Relaxed structures from a DFT study of these cases:
- solid Cu2(C8H18Si2)2(C2O4) (C8H18Si2 has SMILES C[Si](C)(C)C#C[Si](C)(C)C, C2O4 has SMILES O=C([O-])C(=O)[O-]); molecular crystal, 2 formula units per primitive cell
- gaseous Cu2(C8H18Si2)2(C2O4) (C8H18Si2 has SMILES C[Si](C)(C)C#C[Si](C)(C)C, C2O4 has SMILES O=C([O-])C(=O)[O-]); 2 formula units per primitive cell

They can include metastable forms, forms that only their symmetry keeps from distorting, and reference structures, such as a clean host or a free molecule. Many lattices were held, and may come from another functional.

The crystal (Cu2(C8H18Si2)2(C2O4)), relaxed in rev-vdW-DF2 with the lattice free:
{"group": "C2/c", "cell": {"a": 15.357, "b": 9.404, "c": 18.477, "beta": 100.36}, "sites": [["C", "8f", 0.0234, 0.4938, 0.4662], ["C", "8f", 0.0264, 0.1151, 0.8701], ["C", "8f", 0.1085, 0.1582, 0.4488], ["C", "8f", 0.1148, 0.2352, 0.2303], ["C", "8f", 0.1271, 0.4491, 0.7827], ["C", "8f", 0.1599, 0.1346, 0.0164], ["C", "8f", 0.2189, 0.0457, 0.8752], ["C", "8f", 0.2195, 0.1553, 0.6627], ["C", "8f", 0.2376, 0.4356, 0.1761], ["Cu", "8f", 0.1539, 0.4747, 0.0853], ["H", "8f", 0.0057, 0.0555, 0.8185], ["H", "8f", 0.0296, 0.1153, 0.6001], ["H", "8f", 0.0392, 0.2261, 0.8559], ["H", "8f", 0.0549, 0.1673, 0.4811], ["H", "8f", 0.0613, 0.2659, 0.1849], ["H", "8f", 0.0783, 0.4135, 0.735], ["H", "8f", 0.0849, 0.1962, 0.2764], ["H", "8f", 0.0896, 0.2233, 0.399], ["H", "8f", 0.0916, 0.476, 0.8277], ["H", "8f", 0.1086, 0.1242, 0.051], ["H", "8f", 0.1524, 0.1467, 0.2117], ["H", "8f", 0.1675, 0.2486, 0.0052], ["H", "8f", 0.1682, 0.206, 0.4819], ["H", "8f", 0.1724, 0.3601, 0.8014], ["H", "8f", 0.1747, 0.0643, 0.6481], ["H", "8f", 0.1802, 0.2467, 0.6755], ["H", "8f", 0.2229, 0.0953, 0.0482], ["H", "8f", 0.2486, 0.1823, 0.614], ["O", "8f", 0.0261, 0.4789, 0.0961], ["O", "8f", 0.1073, 0.4992, 0.4783], ["Si", "8f", 0.1269, 0.0338, 0.9282], ["Si", "8f", 0.1893, 0.3914, 0.259]]}

A free molecule (18 C, 2 Cu, 36 H, 4 O and 4 Si atoms), relaxed in rev-vdW-DF2:
64
pbc="F F F"
H 0.313 4.738 -5.822
H 1.58 5.784 -5.132
H -0.108 5.949 -4.586
H 0.752 5.487 -1.585
H 2.454 5.334 -2.09
H 1.678 4.019 -1.166
H 1.913 2.148 -4.992
H 2.4 1.94 -3.287
H 3.21 3.16 -4.307
H -3.999 1.844 -0.968
H -5.51 2.282 -1.811
H -4.318 3.544 -1.408
H -3.751 3.181 -5.679
H -4.172 4.392 -4.444
H -5.347 3.13 -4.89
H -3.277 -0.235 -3.088
H -3.158 0.204 -4.814
H -4.754 0.108 -4.028
H -0.313 -4.738 5.822
H -1.58 -5.784 5.132
H 0.108 -5.949 4.586
H -0.752 -5.487 1.585
H -2.454 -5.334 2.09
H -1.678 -4.019 1.166
H -1.913 -2.148 4.992
H -2.4 -1.94 3.287
H -3.21 -3.16 4.307
H 3.999 -1.844 0.968
H 5.51 -2.282 1.811
H 4.318 -3.544 1.408
H 3.277 0.235 3.088
H 3.158 -0.204 4.814
H 4.754 -0.108 4.028
H 3.751 -3.181 5.679
H 4.172 -4.392 4.444
H 5.347 -3.13 4.89
O 0.959 1.208 -0.857
O -1.57 0.239 -0.769
O 1.57 -0.239 0.769
O -0.959 -1.208 0.857
C 0.727 0.278 -0.025
C -0.727 -0.278 0.025
C -0.606 3.059 -3.205
C -1.788 2.606 -3.164
C 0.606 -3.059 3.205
C 1.788 -2.606 3.164
C 0.66 5.224 -4.897
C 1.513 4.779 -1.947
C 2.242 2.68 -4.087
C -4.432 2.5 -1.738
C -4.276 3.333 -4.724
C -3.703 0.402 -3.878
C -0.66 -5.224 4.897
C -1.513 -4.779 1.947
C -2.242 -2.68 4.087
C 4.432 -2.5 1.738
C 3.703 -0.402 3.878
C 4.276 -3.333 4.724
Si 0.983 3.959 -3.546
Si -3.589 2.207 -3.386
Si -0.983 -3.959 3.546
Si 3.589 -2.207 3.386
Cu -0.698 1.653 -1.858
Cu 0.698 -1.653 1.858
